Relaxed surfaces of Cu4Te5Se (Pmmn)

Miller indices refer to the conventional cell with roughly a = 8.2 Å, b = 8.7 Å, c = 6.8 Å. A slab's termination, or an adsorbate's site, needn't be the most stable one. Unless it was free, the lattice is the bulk crystal's, which may come from another functional.

A (010) slab (8 Cu, 2 Se and 10 Te atoms), relaxed in r2SCAN:
20
Lattice="6.7372 0 0 0 8.0848 0 0 0 22.8971" pbc="T T F"
Te 4.813 4.071 7.852
Te 4.813 8.056 7.852
Cu 5.862 2.021 9.062
Te 1.222 6.064 9.221
Cu 2.687 4.044 9.252
Cu 2.687 8.084 9.252
Se 1.499 2.021 9.381
Te 4.999 0.03 10.65
Te 4.999 4.012 10.65
Cu 6.55 6.064 11.421
Cu 0.187 2.021 11.477
Te 1.738 4.073 12.247
Te 1.738 8.054 12.247
Se 5.238 6.064 13.516
Cu 4.05 0.001 13.646
Cu 4.05 4.041 13.646
Te 5.516 2.021 13.676
Cu 0.875 6.064 13.835
Te 1.924 0.029 15.046
Te 1.924 4.014 15.046
